Relaxed structures: I41/a BaWO4(001) on Pmc21 AlInN2(100) [wurtzite (11-20)]

1 cell of BaWO4(001) on 1 of AlInN2(100), with [010] along [001]; the film is strained by +2.7% and −4.3% in the plane and −0.5% along its normal. The learned potential PET-MAD placed the film on the substrate, for up to three pairs of terminations. DFT then relaxed up to 6 Å on each side of the interface, with the rest of the substrate held and the rest of the film rigid, and the same atoms of each slab alone.

The interface (12 Al, 6 Ba, 12 In, 24 N, 24 O and 6 W atoms), relaxed in r2SCAN+rVV10:
84
Lattice="5.3682 0 0 0 5.7621 0 0 0 50.4" pbc="T T F"
In 2.756 0.914 6.74
N 4.811 1.071 6.698
N 2.125 4.695 6.701
In 0.07 4.851 6.738
N 1.869 2.113 8.244
N 4.555 3.653 8.243
Al 5.357 1.951 8.26
Al 2.674 3.813 8.26
In 2.675 1.01 9.923
N 4.859 1.095 9.926
N 2.175 4.669 9.928
In 5.359 4.753 9.924
Al 0.011 1.957 11.559
N 1.888 2.109 11.559
N 4.572 3.653 11.559
Al 2.695 3.805 11.559
In 2.688 1.014 13.203
N 4.87 1.093 13.203
In 0.004 4.748 13.203
N 2.185 4.669 13.203
Al 0.011 1.957 14.847
N 1.888 2.109 14.847
N 4.572 3.653 14.847
Al 2.695 3.805 14.847
In 2.688 1.014 16.491
N 4.87 1.093 16.491
In 0.004 4.748 16.491
N 2.185 4.669 16.491
Al 0.011 1.957 18.135
N 1.888 2.109 18.135
N 4.572 3.653 18.135
Al 2.695 3.805 18.135
In 2.688 1.014 19.779
N 4.87 1.093 19.779
In 0.004 4.748 19.779
N 2.185 4.669 19.779
Al 0.018 1.965 21.406
N 1.897 2.099 21.421
Al 2.695 3.798 21.401
N 4.585 3.676 21.466
N 4.844 1.108 23.026
N 2.168 4.676 23.012
In 2.668 1.002 23.106
In 5.345 4.762 23.156
Al 0.031 2.021 24.587
Al 2.648 3.755 24.57
N 1.859 2.095 24.692
N 4.549 3.718 24.951
O 4.843 0.796 25.915
O 1.702 4.444 25.97
W 0.087 5.012 26.688
Ba 2.712 1.946 27.187
O 4.23 4.198 27.705
O 1.009 5.743 28.052
O 1.228 2.812 29.203
O 4.101 1.28 29.333
Ba 2.727 4.882 30.114
W 0.046 2.02 30.276
O 0.889 0.791 31.25
O 4.663 3.3 31.25
O 3.57 0.788 32.297
O 1.977 3.3 32.294
W 2.773 2.045 33.286
Ba 0.091 4.926 33.345
O 1.565 1.244 34.324
O 3.98 2.846 34.323
O 1.566 4.124 35.473
O 3.983 5.727 35.47
Ba 0.09 2.045 36.45
W 2.775 4.926 36.508
O 1.979 0.419 37.5
O 3.573 3.672 37.5
O 4.661 0.419 38.543
O 0.886 3.669 38.547
W 0.089 4.926 39.532
Ba 2.775 2.046 39.594
O 4.22 4.156 40.559
O 1.324 5.699 40.558
O 4.166 1.23 41.736
O 1.379 2.858 41.737
W 0.088 2.044 42.688
Ba 2.772 4.927 42.742
O 0.856 0.81 43.69
O 4.687 3.279 43.689

The strained slab of I41/a BaWO4(001) alone (6 Ba, 24 O and 6 W atoms), relaxed in r2SCAN+rVV10:
36
Lattice="5.3682 0 0 0 5.7621 0 0 0 30.72" pbc="T T F"
O 4.704 0.414 6.584
O 0.877 3.727 6.584
Ba 2.789 2.069 7.523
W 0.105 4.951 7.596
O 4.187 4.13 8.549
O 1.39 0.01 8.551
O 4.24 1.295 9.693
O 1.338 2.845 9.691
W 0.106 2.07 10.722
Ba 2.79 4.95 10.678
O 0.903 0.816 11.713
O 4.678 3.325 11.712
O 3.585 0.812 12.759
O 1.992 3.324 12.756
W 2.788 2.069 13.748
Ba 0.106 4.95 13.807
O 1.579 1.268 14.786
O 3.995 2.871 14.785
O 1.581 4.148 15.935
O 3.998 5.751 15.932
Ba 0.105 2.069 16.912
W 2.79 4.951 16.971
O 1.994 0.444 17.962
O 3.588 3.697 17.962
O 4.676 0.443 19.005
O 0.901 3.693 19.009
W 0.104 4.95 19.994
Ba 2.789 2.07 20.056
O 4.235 4.181 21.021
O 1.338 5.723 21.021
O 4.181 1.255 22.198
O 1.394 2.882 22.199
W 0.102 2.069 23.15
Ba 2.787 4.951 23.204
O 0.87 0.834 24.152
O 4.702 3.304 24.151

The interface (12 Al, 6 Ba, 12 In, 24 N, 24 O and 6 W atoms), relaxed in r2SCAN+rVV10:
84
Lattice="5.3682 0 0 0 5.7621 0 0 0 50.4" pbc="T T F"
N 1.823 2.096 6.574
N 4.508 3.668 6.573
Al 0.074 2.176 6.888
Al 2.759 3.588 6.888
In 2.658 0.976 8.158
In 5.342 4.79 8.159
N 4.833 1.093 8.281
N 2.15 4.671 8.281
Al 0.015 1.969 9.917
N 1.902 2.084 9.869
N 4.587 3.679 9.868
Al 2.7 3.794 9.917
In 2.688 1.014 11.53
N 4.87 1.093 11.53
In 0.004 4.748 11.53
N 2.185 4.669 11.53
Al 0.011 1.957 13.174
N 1.888 2.109 13.174
N 4.572 3.653 13.174
Al 2.695 3.805 13.174
In 2.688 1.014 14.818
N 4.87 1.093 14.818
In 0.004 4.748 14.818
N 2.185 4.669 14.818
Al 0.011 1.957 16.462
N 1.888 2.109 16.462
N 4.572 3.653 16.462
Al 2.695 3.805 16.462
In 2.688 1.014 18.106
N 4.87 1.093 18.106
In 0.004 4.748 18.106
N 2.185 4.669 18.106
Al 0.011 1.957 19.75
N 1.888 2.109 19.75
N 4.572 3.653 19.75
Al 2.695 3.805 19.75
N 2.18 4.682 21.349
In 2.676 1.02 21.401
N 4.863 1.111 21.425
In 0.005 4.76 21.386
Al 2.688 3.843 23.013
Al 0.002 1.997 23.084
N 1.877 2.142 23.052
N 4.569 3.69 23.055
N 2.163 4.737 24.535
In 2.734 1.008 24.608
In 0.061 4.864 24.606
N 4.847 1.183 24.776
O 4.93 3.616 26.31
O 1.638 1.145 26.427
W 0.074 1.959 26.918
Ba 2.57 4.527 27.29
O 4.142 1.024 27.679
O 0.903 2.63 28.371
O 1.104 5.412 29.328
O 3.956 3.886 29.438
Ba 2.627 1.692 30.264
W 5.301 4.58 30.382
O 4.549 0.095 31.363
O 0.774 3.348 31.363
O 1.863 0.095 32.406
O 3.456 3.345 32.41
W 2.659 4.601 33.398
Ba 5.345 1.72 33.458
O 1.45 3.801 34.436
O 3.866 5.404 34.436
O 1.452 0.919 35.586
O 3.869 2.522 35.583
W 2.661 1.721 36.621
Ba 5.344 4.602 36.563
O 3.459 0.467 37.613
O 1.865 2.976 37.613
O 0.772 0.464 38.659
O 4.547 2.976 38.656
W 5.343 1.72 39.645
Ba 2.66 4.603 39.707
O 4.106 0.951 40.671
O 1.209 2.493 40.671
O 4.052 3.788 41.848
O 1.265 5.415 41.849
W 5.342 4.601 42.8
Ba 2.658 1.722 42.855
O 4.573 0.074 43.802
O 0.741 3.367 43.803
